Relaxed crystal structures

RbSb (P212121), relaxed in r2SCAN:
{"group": "P2_12_12_1", "cell": {"a": 7.41, "b": 7.258, "c": 12.918}, "sites": [["Rb", "4a", 0.4058, 0.9227, 0.0371], ["Rb", "4a", 0.149, 0.6567, 0.3315], ["Sb", "4a", 0.3056, 0.1599, 0.2836], ["Sb", "4a", 0.4225, 0.4239, 0.1309]]}

Cs3Sb7 (P21/m), relaxed in r2SCAN:
{"group": "P2_1/m", "cell": {"a": 14.153, "b": 8.404, "c": 8.481, "beta": 89.2}, "sites": [["Cs", "2e", 0.93, 0.75, 0.7806], ["Cs", "2e", 0.7743, 0.75, 0.2762], ["Cs", "2e", 0.4702, 0.75, 0.7959], ["Sb", "2e", 0.8069, 0.25, 0.0208], ["Sb", "2e", 0.9548, 0.25, 0.796], ["Sb", "4f", 0.6991, 0.5056, 0.9123], ["Sb", "2e", 0.8529, 0.25, 0.5243], ["Sb", "4f", 0.6798, 0.4236, 0.6016]]}

Cs3Sb7 (P63), relaxed in r2SCAN:
{"group": "P6_3", "cell": {"a": 10.722, "c": 10.461}, "sites": [["Cs", "6c", 0.3627, 0.0899, 0.39], ["Sb", "2b", "1/3", "2/3", 0.6205], ["Sb", "6c", 0.5779, 0.8918, 0.5011], ["Sb", "6c", 0.4977, 0.8149, 0.251]]}

Rb3Sb7 (P63), relaxed in r2SCAN:
{"group": "P6_3", "cell": {"a": 10.365, "c": 10.271}, "sites": [["Rb", "6c", 0.3664, 0.0867, 0.39], ["Sb", "2b", "1/3", "2/3", 0.6197], ["Sb", "6c", 0.5884, 0.8972, 0.4977], ["Sb", "6c", 0.5045, 0.8179, 0.243]]}

Cs3Sb7 (P63mc), relaxed in r2SCAN:
{"group": "P6_3mc", "cell": {"a": 13.363, "c": 8.81}, "sites": [["Cs", "6c", 0.5238, 0.4762, 0.288], ["Sb", "2b", "1/3", "2/3", 0.5625], ["Sb", "6c", 0.2235, 0.7765, 0.4285], ["Sb", "6c", 0.2604, 0.7396, 0.1304]]}

Rb3Sb7 (P63mc), relaxed in r2SCAN:
{"group": "P6_3mc", "cell": {"a": 12.744, "c": 8.551}, "sites": [["Rb", "6c", 0.5229, 0.4771, 0.288], ["Sb", "2b", "1/3", "2/3", 0.5655], ["Sb", "6c", 0.218, 0.782, 0.4284], ["Sb", "6c", 0.2568, 0.7432, 0.1209]]}

K3Sb7 (P63mc), relaxed in r2SCAN:
{"group": "P6_3mc", "cell": {"a": 12.227, "c": 8.293}, "sites": [["K", "6c", 0.5215, 0.4785, 0.288], ["Sb", "2b", "1/3", "2/3", 0.5702], ["Sb", "6c", 0.2129, 0.7871, 0.4296], ["Sb", "6c", 0.2535, 0.7465, 0.1121]]}

Na3Sb7 (P63mc), no spin, relaxed in r2SCAN:
{"group": "P6_3mc", "cell": {"a": 11.077, "c": 7.777}, "sites": [["Na", "6c", 0.5154, 0.4846, 0.288], ["Sb", "2b", "1/3", "2/3", 0.5699], ["Sb", "6c", 0.1998, 0.8002, 0.4197], ["Sb", "6c", 0.2447, 0.7553, 0.079]]}
